Relaxed point defects in Cd11Si4O18F2 (P4mm)

Each is one defect in a periodic cell, named by the atoms that it adds and removes. Nearby atoms may have rearranged, and its site needn't be the most stable one. Unless it was free, the lattice is the bulk crystal's, which may come from another functional.

One F vacancy (Cd22F3O36Si8, charge -1), relaxed in r2SCAN:
69
Lattice="-6.9579 -6.9579 0 6.9579 -6.9579 0 0 -6.9579 9.5929" pbc="T T T"
Si 0 -10.435 0.059
Si -3.478 -6.955 0.057
Si 3.477 -6.955 0.057
Si 0 -3.48 0.056
O 0.001 -11.757 0.99
O 0 -9.134 1.018
O -4.796 -6.955 0.995
O -2.171 -6.956 1.007
O 2.172 -6.956 1.011
O 4.796 -6.955 0.99
O 0 -4.784 1.01
O 0.001 -2.163 0.994
O -3.48 -10.432 1.895
O 3.479 -10.437 1.895
Cd -1.787 -8.741 2.244
Cd 1.788 -8.742 2.244
Cd -1.786 -5.171 2.243
Cd 1.786 -5.169 2.242
Cd -1.742 -12.17 2.315
Cd 1.743 -12.171 2.32
Cd -5.217 -8.696 2.323
Cd 5.217 -8.697 2.317
F -0.001 -6.957 3.056
O -3.51 -12.604 3.832
O 3.52 -12.604 3.837
O -5.646 -10.468 3.834
O 5.649 -10.467 3.831
O -1.309 -10.404 3.832
O 1.312 -10.403 3.835
O -3.438 -8.266 3.839
O 3.448 -8.267 3.833
Cd -0.001 -13.916 4.507
Cd -3.477 -10.436 4.522
Cd 3.482 -10.436 4.522
Si 0 -17.383 4.797
Si -3.468 -13.914 4.796
Si 3.476 -13.914 4.802
Si 0 -10.445 4.797
Cd 0.003 -6.955 5.212
O -0.001 -16.046 5.747
O -2.128 -13.913 5.744
O -0.001 -11.78 5.748
O 2.139 -13.914 5.751
O -0.001 -9.147 5.818
O -2.187 -6.955 5.825
O 2.196 -6.956 5.819
O 0 -4.763 5.819
O -3.48 -10.434 6.693
O 3.479 -10.434 6.693
Cd -1.728 -15.639 7.193
Cd 1.726 -15.641 7.192
Cd -1.727 -12.189 7.193
Cd 1.725 -12.188 7.192
Cd -5.142 -12.097 7.203
Cd 5.142 -12.096 7.205
Cd -1.819 -8.776 7.201
Cd 1.817 -8.775 7.2
F 0.007 -6.949 7.594
F 0.004 -13.911 7.662
O -1.3 -17.369 8.64
O 1.299 -17.37 8.639
O -3.46 -15.212 8.637
O 3.457 -15.213 8.638
O -3.459 -12.613 8.638
O 3.456 -12.612 8.639
O -1.3 -10.458 8.637
O 1.299 -10.457 8.637
Cd -3.479 -10.433 9.341
Cd 3.478 -10.434 9.34

One O vacancy (Cd22F4O35Si8, charge +1, atomic moments summing to 0.5 μB), loosely relaxed in r2SCAN:
69
Lattice="-6.9579 -6.9579 0 6.9579 -6.9579 0 0 -6.9579 9.5929" pbc="T T T"
Si -0.009 -10.44 0.031
Si -3.48 -6.97 0.031
Si 3.479 -6.954 0.032
Si 0.007 -3.482 0.031
O -0.017 -11.758 0.96
O -0.018 -9.123 0.962
O -4.797 -6.98 0.961
O -2.164 -6.978 0.964
O 2.162 -6.946 0.963
O 4.795 -6.947 0.964
O 0.016 -4.801 0.959
O 0.016 -2.167 0.964
O -3.479 -10.441 1.926
O 3.477 -10.442 1.904
Cd 1.773 -12.147 2.214
Cd 1.773 -8.737 2.215
Cd 5.183 -8.738 2.217
Cd -1.774 -5.188 2.215
Cd -1.769 -12.15 2.251
Cd -5.188 -8.731 2.254
Cd -1.771 -8.732 2.253
Cd 1.768 -5.192 2.252
F -0.002 -13.919 2.976
F -0.001 -6.966 2.976
O -3.481 -12.634 3.82
O 3.476 -12.587 3.832
O -5.674 -10.439 3.82
O -1.29 -10.441 3.82
O 1.328 -10.439 3.828
O 5.623 -10.443 3.83
O 3.479 -8.295 3.833
O -3.479 -8.247 3.826
Cd -3.481 -10.442 4.445
Cd 3.476 -10.441 4.566
Si 3.477 -13.898 4.795
Si 0.017 -10.439 4.79
Si 6.936 -10.439 4.792
Si 3.478 -6.981 4.793
Cd -0.001 -13.915 5.117
Cd -0.002 -6.957 5.117
O -0.001 -16.082 5.791
O -2.168 -13.915 5.795
O 2.164 -13.918 5.797
O -0.003 -11.75 5.793
O -0.005 -9.124 5.79
O -2.168 -6.958 5.797
O 2.165 -6.959 5.795
O 0.001 -4.792 5.795
O -3.48 -10.439 6.642
Cd 1.835 -15.756 7.141
Cd -5.121 -12.082 7.141
Cd -1.838 -12.081 7.141
Cd -1.838 -8.797 7.14
Cd -1.626 -15.543 7.348
Cd 1.623 -8.584 7.349
Cd 1.621 -12.296 7.354
Cd 5.334 -12.294 7.353
F -0.004 -13.918 7.653
F -0.001 -6.961 7.653
O -1.332 -17.397 8.599
O 1.291 -17.396 8.613
O -3.479 -15.251 8.598
O 3.478 -15.211 8.613
O -3.48 -12.627 8.614
O 3.479 -12.587 8.602
O -1.292 -10.438 8.613
O 1.332 -10.438 8.598
Cd -3.479 -10.439 9.354
Cd 3.478 -10.439 9.397

One Si vacancy (Cd22F4O36Si7, charge -4), relaxed in r2SCAN:
69
Lattice="-6.9579 -6.9579 0 6.9579 -6.9579 0 0 -6.9579 9.5929" pbc="T T T"
Si 0.001 -10.438 0.062
Si 3.481 -6.956 0.126
Si 0.001 -3.476 0.061
O -4.814 -6.954 0.84
O -2.139 -6.955 0.839
O 0.061 -11.742 1.015
O -0.06 -9.133 1.014
O -0.062 -4.78 1.015
O 0.064 -2.171 1.013
O 2.159 -6.954 1.053
O 4.802 -6.956 1.056
O -3.477 -10.64 1.794
O 3.48 -10.23 1.794
Cd 1.824 -12.204 2.257
Cd -1.777 -12.112 2.258
Cd 1.777 -8.758 2.252
Cd 5.183 -8.759 2.254
Cd -5.132 -8.664 2.254
Cd -1.824 -8.666 2.253
Cd -1.825 -5.249 2.258
Cd 1.776 -5.152 2.254
F -0.138 -13.915 3.036
F 0.133 -6.956 3.032
O 3.476 -12.487 3.548
O -3.478 -8.379 3.543
O -3.483 -12.577 3.827
O -5.66 -10.48 3.826
O -1.298 -10.486 3.829
O 1.297 -10.382 3.826
O 5.662 -10.384 3.827
O 3.479 -8.292 3.824
Cd 3.479 -10.582 4.509
Cd -3.48 -10.28 4.51
Si 3.479 -6.956 4.739
Si 0.001 -10.435 4.788
Si 0.001 -3.476 4.788
Cd 0.125 -13.915 5.189
Cd -0.114 -6.957 5.187
O -2.153 -13.913 5.702
O 2.158 -6.959 5.708
O -0.01 -16.108 5.8
O -0.005 -11.721 5.798
O 0.009 -9.15 5.8
O 0.014 -4.763 5.796
O 1.999 -13.918 6.147
O -1.998 -6.956 6.13
O -3.475 -10.495 6.695
O 3.482 -10.374 6.695
Cd -1.782 -15.7 7.149
Cd -1.777 -12.128 7.149
Cd 1.85 -15.692 7.224
Cd -5.177 -12.129 7.153
Cd 1.86 -12.135 7.214
Cd 5.101 -12.135 7.209
Cd -1.867 -8.736 7.204
Cd 1.777 -8.742 7.156
F -0.451 -13.916 7.777
F 0.446 -6.954 7.777
O -3.479 -15.216 8.548
O -3.476 -12.613 8.546
O -1.288 -17.431 8.635
O 1.294 -17.358 8.64
O 1.294 -10.473 8.638
O -1.289 -10.395 8.634
O 3.48 -15.242 8.769
O 3.483 -12.588 8.767
Cd -3.473 -10.493 9.308
Cd 3.483 -10.38 9.307
Si -3.477 -13.913 9.551

One Si vacancy (Cd22F4O36Si7, charge -3, atomic moments summing to 0.9 μB), relaxed in r2SCAN:
69
Lattice="-6.9579 -6.9579 0 6.9579 -6.9579 0 0 -6.9579 9.5929" pbc="T T T"
Si 0.001 -3.477 0.049
Si 0.001 -10.436 0.051
Si 3.481 -6.956 0.175
O -4.816 -6.953 0.825
O -2.142 -6.955 0.827
O 0.014 -11.739 1.008
O -0.011 -9.13 1.004
O -0.013 -4.781 1.005
O 0.014 -2.172 1.004
O 2.165 -6.955 1.114
O 4.798 -6.956 1.114
O -3.475 -10.492 1.872
O 3.481 -10.381 1.871
Cd 1.769 -12.233 2.226
Cd -5.189 -8.634 2.222
Cd -1.768 -8.637 2.223
Cd -1.769 -5.276 2.226
Cd -1.786 -12.089 2.28
Cd 1.789 -8.783 2.274
Cd 5.171 -8.783 2.276
Cd 1.787 -5.128 2.276
F -0.055 -13.918 3.033
F 0.043 -6.958 3.03
O 3.477 -12.653 3.505
O -3.479 -8.216 3.5
O -3.482 -12.562 3.812
O 1.306 -10.464 3.813
O 5.653 -10.467 3.813
O -5.652 -10.399 3.812
O -1.304 -10.401 3.816
O 3.479 -8.308 3.81
Cd 3.48 -10.661 4.49
Cd -3.479 -10.204 4.49
Si 3.48 -6.957 4.715
Si 0.002 -10.434 4.782
Si 0.001 -3.477 4.781
Cd 0.114 -13.914 5.209
Cd -0.106 -6.956 5.208
O -2.156 -13.913 5.676
O 2.161 -6.958 5.681
O -0.042 -16.106 5.78
O -0.036 -11.722 5.779
O 0.043 -9.147 5.782
O 0.044 -4.765 5.778
O -1.998 -6.955 6.149
O 2.001 -13.917 6.161
O -3.475 -10.454 6.659
O 3.483 -10.416 6.66
Cd -1.798 -15.702 7.13
Cd -5.161 -12.127 7.134
Cd -1.793 -12.127 7.131
Cd 1.793 -8.742 7.139
Cd 1.85 -12.139 7.242
Cd 5.112 -12.141 7.24
Cd -1.855 -8.731 7.235
Cd 1.839 -15.687 7.252
F -0.465 -13.917 7.763
F 0.463 -6.952 7.764
O -3.478 -15.223 8.542
O -3.476 -12.604 8.54
O -1.298 -17.409 8.637
O 1.303 -17.378 8.64
O 1.303 -10.451 8.639
O -1.299 -10.417 8.635
O 3.48 -15.249 8.825
O 3.482 -12.58 8.823
Cd -3.474 -10.494 9.342
Cd 3.482 -10.378 9.342
Si -3.478 -13.913 9.533

One interstitial F atom (Cd22F5O36Si8, charge +1), loosely relaxed in r2SCAN:
71
Lattice="-6.9579 -6.9579 0 6.9579 -6.9579 0 0 -6.9579 9.5929" pbc="T T T"
Si 3.441 -6.956 0.03
Si 0.008 -10.458 0.06
Si 0.002 -3.459 0.064
O 4.805 -6.955 0.875
O 0.086 -11.776 1.006
O -0.043 -9.134 1.012
O 2.154 -6.957 1.008
O -0.046 -4.791 1.005
O 0.075 -2.149 1.022
O -4.091 -6.952 1.246
O -2.53 -6.949 1.16
O -3.459 -10.445 1.873
O 3.498 -10.424 1.878
Cd -1.823 -12.148 2.172
Cd 5.135 -8.702 2.193
Cd 1.827 -11.992 2.323
Cd -5.125 -8.884 2.316
Cd 1.767 -8.711 2.262
Cd 1.762 -5.205 2.264
Cd -1.714 -8.859 2.375
Cd -1.719 -5.037 2.374
F -0.257 -6.953 2.99
F 1.133 -13.922 3.161
F -1.345 -13.892 3.447
O 3.601 -12.582 3.83
O -1.318 -10.565 3.836
O -5.658 -10.485 3.841
O 1.302 -10.38 3.839
O 5.637 -10.297 3.845
O -3.351 -8.283 3.829
O -3.673 -12.588 3.911
O 3.3 -8.278 3.905
Cd -3.477 -10.444 4.539
Cd 3.477 -10.422 4.545
Si -0.009 -17.365 4.789
Si -0.01 -10.457 4.786
Si -3.435 -6.954 4.777
Si 3.42 -6.955 4.841
Cd 0.018 -13.912 5.116
Cd -0.002 -6.952 5.161
O 0.053 -16.077 5.801
O 2.217 -13.912 5.767
O 0.053 -11.745 5.796
O -0.075 -9.141 5.763
O -2.151 -6.952 5.809
O -0.073 -4.765 5.767
O -2.267 -13.913 5.902
O 2.109 -6.959 5.891
O -3.477 -10.417 6.705
O 3.477 -10.447 6.71
Cd -1.792 -15.833 7.052
Cd -5.181 -11.989 7.056
Cd -1.788 -11.994 7.052
Cd 1.768 -8.875 7.065
Cd 1.755 -15.63 7.224
Cd 1.747 -12.197 7.23
Cd 5.184 -12.199 7.265
Cd -1.772 -8.667 7.265
F 0.05 -13.902 7.596
F -0.093 -6.958 7.637
O -3.468 -15.265 8.542
O -3.471 -12.557 8.537
O 1.302 -17.385 8.638
O 3.422 -15.21 8.618
O 3.419 -12.617 8.619
O 1.297 -10.438 8.643
O -1.306 -17.426 8.661
O -1.31 -10.402 8.663
Si -3.409 -13.91 9.314
Cd 3.469 -10.487 9.321
Cd -3.489 -10.379 9.327

One interstitial F atom (Cd22F5O36Si8, charge -1), relaxed in r2SCAN:
71
Lattice="-6.9579 -6.9579 0 6.9579 -6.9579 0 0 -6.9579 9.5929" pbc="T T T"
Si -3.42 -6.955 0.015
Si 3.476 -6.956 0.007
Si 0.03 -10.461 0.062
Si 0.029 -3.454 0.063
O -4.776 -6.955 0.87
O 4.828 -6.957 0.866
O 0.028 -11.753 1.023
O 0.03 -9.133 0.985
O -2.145 -6.956 1.007
O 2.198 -6.955 0.996
O 0.028 -4.787 0.98
O 0.03 -2.166 1.03
O -3.45 -10.429 1.872
O 3.507 -10.441 1.871
Cd -1.823 -12.134 2.185
Cd 1.879 -12.131 2.19
Cd -5.077 -8.735 2.192
Cd 5.134 -8.737 2.187
Cd 1.786 -5.177 2.25
Cd -1.728 -8.737 2.254
Cd 1.788 -8.733 2.25
Cd -1.73 -5.174 2.254
F 0.035 -6.96 3.01
F -1.202 -13.913 3.376
F 1.303 -13.911 3.396
O -1.278 -10.465 3.812
O 1.341 -10.461 3.812
O -5.617 -10.406 3.813
O 5.679 -10.402 3.811
O -3.59 -12.592 3.857
O 3.664 -12.589 3.877
O -3.295 -8.28 3.875
O 3.37 -8.278 3.856
Cd -3.447 -10.439 4.51
Cd 3.51 -10.431 4.512
Si -6.927 -10.418 4.768
Si 0.031 -10.449 4.768
Si -3.406 -6.956 4.81
Si 3.469 -6.956 4.797
Cd 0.033 -13.912 5.163
Cd 0.029 -6.954 5.171
O 0.033 -16.093 5.8
O -2.215 -13.913 5.839
O 0.032 -11.732 5.799
O 0.029 -9.14 5.769
O -2.104 -6.957 5.85
O 2.168 -6.956 5.83
O 0.029 -4.769 5.769
O 2.281 -13.914 5.858
O -3.449 -10.436 6.69
O 3.51 -10.432 6.692
Cd -1.745 -15.704 7.186
Cd 1.815 -15.726 7.174
Cd -5.142 -12.144 7.214
Cd -1.745 -12.12 7.185
Cd 1.814 -12.104 7.175
Cd 5.185 -12.118 7.194
Cd -1.774 -8.752 7.193
Cd 1.816 -8.726 7.215
F 0.002 -13.908 7.582
F 0.068 -6.948 7.613
O -1.268 -17.416 8.64
O 1.328 -17.423 8.642
O -3.398 -15.222 8.613
O 3.454 -15.225 8.608
O -3.396 -12.604 8.613
O 3.455 -12.602 8.609
O -1.267 -10.408 8.64
O 1.328 -10.405 8.643
Cd -3.448 -10.434 9.319
Cd 3.51 -10.435 9.318

One interstitial O atom (Cd22F4O37Si8, charge -2), loosely relaxed in r2SCAN:
71
Lattice="-6.9579 -6.9579 0 6.9579 -6.9579 0 0 -6.9579 9.5929" pbc="T T T"
Si 0.011 -10.481 0.02
Si 3.439 -6.957 0.028
Si 0.022 -3.434 0.041
O -4.836 -6.956 0.765
O 0.008 -9.15 0.946
O 4.788 -6.973 0.893
O -0.01 -4.78 0.947
O 0.001 -11.767 0.988
O -2.204 -6.974 1.024
O 2.157 -6.942 1.013
O 0.048 -2.165 1.029
O 3.465 -10.514 1.874
O -3.478 -10.383 1.861
Cd 1.8 -12.211 2.215
Cd -1.828 -12.146 2.173
Cd 1.773 -8.753 2.224
Cd 5.155 -8.726 2.185
Cd 1.776 -5.13 2.216
Cd -1.708 -8.743 2.269
Cd -5.113 -8.626 2.26
Cd -1.73 -5.184 2.254
F 0.106 -7.002 3.009
F -0.775 -13.904 3.146
O 1.934 -13.864 3.663
O -3.528 -12.6 3.765
O -1.242 -10.555 3.786
O 1.36 -10.457 3.801
O -5.591 -10.406 3.802
O 5.717 -10.299 3.78
O 3.432 -8.271 3.767
O -3.017 -8.344 4.021
O 4.027 -12.535 4.065
Cd -3.423 -10.458 4.486
Cd 3.527 -10.427 4.466
Si 3.386 -13.91 4.712
Si 3.483 -6.956 4.722
Si 0.049 -10.468 4.757
Si -6.91 -10.394 4.751
Cd 0.195 -13.904 5.077
Cd -0.104 -6.95 5.171
O -2.157 -13.91 5.701
O 0.025 -9.154 5.74
O 2.173 -6.955 5.718
O 0.02 -4.75 5.733
O 0.072 -16.072 5.788
O 0.066 -11.744 5.799
O -2.149 -6.979 5.971
O 2.34 -13.913 6.051
O -3.467 -10.497 6.675
O 3.485 -10.382 6.66
Cd -1.738 -15.678 7.12
Cd -1.73 -12.145 7.138
Cd 5.08 -12.096 7.1
Cd -1.869 -8.78 7.129
Cd 1.812 -15.749 7.2
Cd -5.149 -12.174 7.179
Cd 1.81 -12.092 7.214
Cd 1.802 -8.708 7.171
F -0.102 -13.907 7.587
F 0.256 -6.947 7.61
O 1.327 -17.452 8.628
O -1.272 -17.428 8.58
O -3.38 -15.209 8.558
O -3.362 -12.613 8.578
O -1.27 -10.375 8.61
O 1.329 -10.392 8.637
O 3.408 -15.252 8.673
O 3.435 -12.579 8.67
Cd -3.444 -10.474 9.324
Cd 3.521 -10.388 9.313
Si -3.439 -13.918 9.577

One interstitial O atom (Cd22F4O37Si8, charge -1, atomic moments summing to 0.9 μB), loosely relaxed in r2SCAN:
71
Lattice="-6.9579 -6.9579 0 6.9579 -6.9579 0 0 -6.9579 9.5929" pbc="T T T"
Si 0.026 -10.496 0.031
Si -3.425 -6.957 0.027
Si 0.034 -3.419 0.046
O 0.044 -9.159 0.945
O -4.766 -6.956 0.929
O 4.793 -6.958 0.855
O 0.045 -4.764 0.95
O 0.038 -11.779 1.003
O -2.134 -6.957 0.991
O 2.163 -6.952 0.988
O 0.057 -2.144 1.028
O 3.486 -10.476 1.87
O -3.468 -10.406 1.865
Cd -1.819 -12.15 2.158
Cd -1.683 -8.752 2.22
Cd 1.793 -8.743 2.23
Cd 5.149 -8.712 2.164
Cd -1.693 -5.155 2.212
Cd 1.797 -5.161 2.232
Cd 1.829 -12.155 2.257
Cd -5.104 -8.705 2.28
F 0.124 -6.982 3.009
F -0.758 -13.905 3.145
O 1.885 -13.888 3.75
O -3.512 -12.603 3.781
O -1.232 -10.548 3.768
O 1.376 -10.459 3.828
O -5.577 -10.41 3.836
O 5.728 -10.307 3.768
O 3.444 -8.265 3.776
O 3.957 -12.537 3.947
O -3.048 -8.336 3.921
Cd -3.392 -10.463 4.487
Cd 3.559 -10.411 4.474
Si -3.503 -6.955 4.682
Si 3.479 -6.957 4.738
Si 0.043 -10.465 4.757
Si -6.914 -10.401 4.758
Cd 0.086 -13.912 5.114
Cd -0.101 -6.955 5.161
O -2.179 -13.916 5.746
O 0 -9.146 5.739
O 2.16 -6.957 5.727
O -0.007 -4.764 5.736
O 0.054 -16.081 5.802
O 0.048 -11.744 5.799
O -2.217 -6.973 5.914
O 2.315 -13.915 5.954
O -3.456 -10.485 6.672
O 3.493 -10.389 6.662
Cd 5.1 -12.095 7.121
Cd -1.841 -8.778 7.146
Cd 1.793 -15.772 7.201
Cd -1.757 -15.688 7.17
Cd -5.158 -12.175 7.169
Cd -1.754 -12.141 7.178
Cd 1.78 -12.063 7.21
Cd 1.802 -8.7 7.167
F -0.065 -13.9 7.564
F 0.163 -6.956 7.577
O 1.324 -17.468 8.614
O -1.279 -17.438 8.614
O -3.422 -15.21 8.608
O 3.411 -15.24 8.618
O -3.421 -12.619 8.61
O 3.415 -12.592 8.614
O -1.276 -10.386 8.634
O 1.325 -10.364 8.621
Cd -3.458 -10.46 9.324
Cd 3.503 -10.411 9.32
Si 3.437 -13.914 9.592

One interstitial Si atom (Cd22F4O36Si9, charge +4), loosely relaxed in r2SCAN:
71
Lattice="-6.9579 -6.9579 0 6.9579 -6.9579 0 0 -6.9579 9.5929" pbc="T T T"
Cd -0.018 -13.838 0.217
Cd 0.011 -6.881 0.212
O -4.795 -6.936 0.84
O -2.167 -6.943 0.844
O -0.042 -11.698 0.927
O 0.06 -9.044 0.947
O 2.169 -6.869 0.883
O 4.787 -6.885 0.9
O 0.04 -4.746 0.928
O -0.049 -2.087 0.946
O -3.471 -10.364 1.779
O 3.481 -10.374 1.841
Cd 1.789 -12.004 2.202
Cd -5.092 -8.706 2.204
Cd -1.853 -8.706 2.212
Cd -1.79 -5.051 2.21
Cd 1.867 -5.05 2.245
Cd -1.852 -12.022 2.264
Cd 1.822 -8.736 2.274
Cd 5.148 -8.738 2.286
F 0.136 -13.799 2.925
F -0.202 -6.866 2.93
O 3.471 -12.563 3.621
O -5.61 -10.313 3.644
O -1.351 -10.313 3.656
O -3.483 -12.589 3.809
O 1.287 -10.382 3.792
O 5.667 -10.384 3.799
O 3.474 -8.241 3.751
O -3.495 -8.195 3.999
Cd 3.473 -10.386 4.421
Cd -3.482 -10.421 4.479
Si 3.474 -13.738 4.709
Si -6.873 -10.351 4.68
Si -0.08 -10.352 4.684
Si 3.476 -6.959 4.768
Cd 0.058 -13.731 5.175
Cd -0.056 -6.771 5.17
O 0.14 -15.939 5.61
O -0.132 -8.985 5.617
O -2.159 -13.963 5.738
O -0.209 -11.64 5.654
O 2.155 -7.004 5.743
O 0.219 -4.678 5.652
O 2.327 -13.4 5.928
O 4.645 -13.41 5.91
O 3.505 -10.898 6.545
O -3.476 -10.341 6.628
Si 3.497 -12.473 6.803
Cd -1.707 -15.779 7.046
Cd 1.794 -15.76 7.101
Cd -5.118 -12.036 7.057
Cd -1.831 -12.043 7.058
Cd -1.798 -8.806 7.097
Cd 1.696 -8.809 7.062
F -0.003 -14.172 7.645
F -0.017 -7.213 7.645
O -3.482 -15.204 8.432
O 3.504 -12.692 8.41
O 3.475 -15.225 8.549
O -3.475 -12.577 8.509
O 1.304 -17.381 8.604
O -1.347 -17.239 8.625
O -1.298 -10.421 8.603
O 1.352 -10.294 8.624
Cd 3.483 -10.425 9.194
Cd -3.475 -10.441 9.289
Si -3.479 -13.921 9.436
Si -0.028 -17.322 9.542
Si 3.483 -13.93 9.52
Si 0.033 -10.367 9.545

F in place of one Cd atom (Cd21F5O36Si8, charge -1), loosely relaxed in r2SCAN:
70
Lattice="-6.9579 -6.9579 0 6.9579 -6.9579 0 0 -6.9579 9.5929" pbc="T T T"
Si 0.014 -10.437 0.017
Si 3.477 -6.973 0.021
Si -3.48 -6.937 0.018
Si -0.011 -3.478 0.017
F 3.471 -4.104 0.846
O 0.032 -11.737 0.987
O 0.059 -9.124 0.969
O 2.171 -6.992 0.981
O 4.785 -6.993 0.98
O -4.787 -6.9 0.976
O -2.166 -6.901 0.969
O -0.026 -4.775 0.989
O -0.049 -2.162 0.964
O 3.484 -10.441 1.918
O -3.478 -10.058 1.958
Cd -1.66 -12.252 2.244
Cd 1.806 -12.11 2.231
Cd 1.808 -8.76 2.226
Cd 5.155 -8.764 2.22
Cd -5.281 -8.644 2.184
Cd -1.674 -8.645 2.178
Cd 1.66 -5.293 2.249
Cd -1.805 -5.152 2.227
F -0.005 -13.93 3.033
F 0.002 -6.963 3.034
O -3.479 -12.587 3.716
O 3.48 -12.624 3.803
O -5.642 -10.471 3.774
O -1.309 -10.475 3.761
O 1.296 -10.437 3.789
O 5.668 -10.437 3.789
O -3.476 -8.273 3.788
O 3.481 -8.241 3.775
Cd -3.474 -10.433 4.496
Cd 3.483 -10.431 4.457
Si 3.478 -6.925 4.73
Si -0.011 -10.446 4.757
Si -3.478 -6.972 4.774
Si 0.013 -3.488 4.763
Cd 0.007 -13.919 5.219
Cd -0.013 -6.96 5.22
O -2.181 -13.875 5.729
O 2.177 -6.92 5.727
O 0.017 -16.098 5.759
O 2.178 -13.92 5.779
O 0.006 -11.74 5.768
O -0.02 -9.141 5.751
O -2.181 -6.961 5.784
O -0.007 -4.781 5.777
O -3.475 -10.432 6.641
O 3.481 -10.414 6.57
Cd 1.788 -15.705 7.206
Cd -5.17 -12.134 7.195
Cd -1.78 -12.132 7.202
Cd -1.781 -8.744 7.213
Cd -1.853 -15.753 7.269
Cd 1.868 -12.04 7.255
Cd 5.091 -12.035 7.26
Cd 1.852 -8.796 7.266
F -0.058 -13.938 7.59
F 0.049 -7 7.593
O -1.237 -17.383 8.599
O 1.348 -17.406 8.637
O -3.481 -15.151 8.604
O 3.478 -12.699 8.574
O -3.48 -12.565 8.63
O -1.354 -10.446 8.646
O 1.229 -10.428 8.586
O 3.477 -15.274 8.651
Cd -3.482 -10.443 9.362

F in place of one Cd atom (Cd21F5O36Si8, charge -3), loosely relaxed in r2SCAN:
70
Lattice="-6.9579 -6.9579 0 6.9579 -6.9579 0 0 -6.9579 9.5929" pbc="T T T"
Si 0.025 -10.563 0.007
Si -3.533 -6.987 0.074
Si 3.351 -7.037 0.122
Si 0.031 -3.507 0.12
O -0.716 -11.999 0.259
O -0.144 -9.26 0.973
O 4.659 -7.06 1.036
O -4.801 -7.045 1.026
O -2.167 -6.965 0.951
O 0.078 -2.187 1.034
O 2.042 -7.073 1.074
O 0.029 -4.813 1.074
F 1.328 -11.14 1.168
O -3.474 -10.435 1.859
O 3.771 -10.298 1.959
Cd -1.664 -12.192 2.184
Cd 1.771 -8.992 2.177
Cd -1.851 -5.193 2.234
Cd 1.844 -5.177 2.225
Cd -5.082 -8.728 2.262
Cd -1.771 -8.7 2.254
Cd 5.282 -8.739 2.292
F -0.323 -13.92 3.064
F -0.171 -7.024 3.091
O -3.46 -12.612 3.773
O -1.234 -10.526 3.773
O -5.558 -10.394 3.839
O 5.741 -10.464 3.856
O 3.618 -8.274 3.872
O 3.806 -12.632 4.019
O 1.352 -10.111 4.022
O -3.252 -8.279 4.003
Cd 3.502 -10.493 4.406
Cd -3.386 -10.472 4.49
Si -3.443 -13.909 4.757
Si -6.881 -10.426 4.8
Si 0.003 -10.372 4.824
Si -3.324 -6.953 4.95
Cd 0.072 -13.825 5.149
Cd -0.046 -6.934 5.23
O 0.054 -16.016 5.719
O 2.183 -6.967 5.72
O 2.228 -13.915 5.813
O -2.154 -13.813 5.797
O 0.06 -11.691 5.809
O 0.106 -4.763 5.808
O -0.205 -9.112 5.872
O -2.144 -6.954 6.118
O 3.305 -10.322 6.614
O -3.362 -10.556 6.653
Cd -1.943 -15.732 6.965
Cd -5.035 -12.116 7.114
Cd 1.91 -12.046 7.153
Cd 1.727 -8.765 7.208
Cd 1.62 -15.604 7.304
Cd -1.713 -12.154 7.321
Cd -1.938 -8.889 7.294
F 0.083 -13.788 7.599
Cd 5.477 -12.355 7.748
F 0.237 -6.977 7.654
O -1.246 -17.139 8.396
O 1.258 -17.41 8.466
O -3.51 -15.192 8.587
O 3.334 -15.297 8.699
O 3.382 -12.667 8.734
O -3.497 -12.627 8.664
O 1.317 -10.476 8.693
O -1.318 -10.478 8.764
Cd 3.631 -10.391 9.285
Cd -3.653 -10.567 9.509

F in place of one Cd atom (Cd21F5O36Si8, charge -2, atomic moments summing to 0.9 μB), loosely relaxed in r2SCAN:
70
Lattice="-6.9579 -6.9579 0 6.9579 -6.9579 0 0 -6.9579 9.5929" pbc="T T T"
Si 0.133 -10.523 0.05
Si -3.525 -7.009 0.052
Si 3.403 -7.002 0.112
Si 0.022 -3.51 0.127
O -0.738 -11.941 0.178
O -4.851 -7.146 0.91
O -0.066 -9.249 1.027
O -2.198 -6.966 0.981
O 4.709 -6.989 1.04
F 1.286 -11.263 1.14
O 2.089 -7.039 1.052
O 0.033 -4.824 1.072
O 0.064 -2.202 1.057
O -3.455 -10.463 1.89
O 3.751 -10.281 1.936
Cd -1.742 -12.16 2.241
Cd 1.84 -8.944 2.208
Cd -1.849 -5.173 2.23
Cd -5.093 -8.727 2.284
Cd -1.756 -8.692 2.257
Cd 5.269 -8.719 2.291
Cd 1.803 -5.198 2.273
F -0.336 -13.873 3.049
F -0.137 -6.984 3.075
O -3.497 -12.601 3.817
O -1.238 -10.507 3.776
O -5.577 -10.383 3.894
O 5.722 -10.431 3.875
O -3.315 -8.282 3.942
O 3.573 -8.265 3.856
O 3.788 -12.629 3.986
O 1.358 -10.143 4.001
Cd 3.496 -10.498 4.414
Cd -3.395 -10.453 4.518
Si -3.458 -13.916 4.776
Si -6.91 -10.42 4.833
Si 0.015 -10.383 4.818
Si -3.35 -6.96 4.899
Cd 0.055 -13.845 5.141
Cd -0.037 -6.955 5.214
O 0.017 -16.034 5.8
O 2.214 -13.912 5.787
O -2.156 -13.849 5.795
O 0.053 -11.707 5.798
O 2.174 -6.979 5.751
O 0.049 -4.766 5.841
O -0.164 -9.123 5.873
O -2.155 -7.003 6.046
O 3.365 -10.363 6.644
O -3.353 -10.561 6.676
Cd -1.917 -15.777 6.989
Cd -5.041 -12.11 7.115
Cd 1.888 -12.055 7.148
Cd 1.749 -8.756 7.216
Cd 1.679 -15.551 7.308
Cd -1.716 -12.169 7.307
Cd -1.896 -8.893 7.284
F 0.093 -13.797 7.611
Cd 5.409 -12.326 7.562
F 0.186 -6.94 7.644
O 1.287 -17.363 8.463
O -1.257 -17.226 8.546
O -3.415 -15.216 8.557
O 3.4 -15.27 8.702
O -3.501 -12.644 8.655
O 3.434 -12.642 8.703
O 1.299 -10.464 8.68
O -1.317 -10.492 8.761
Cd 3.516 -10.392 9.328
Cd -3.595 -10.56 9.476
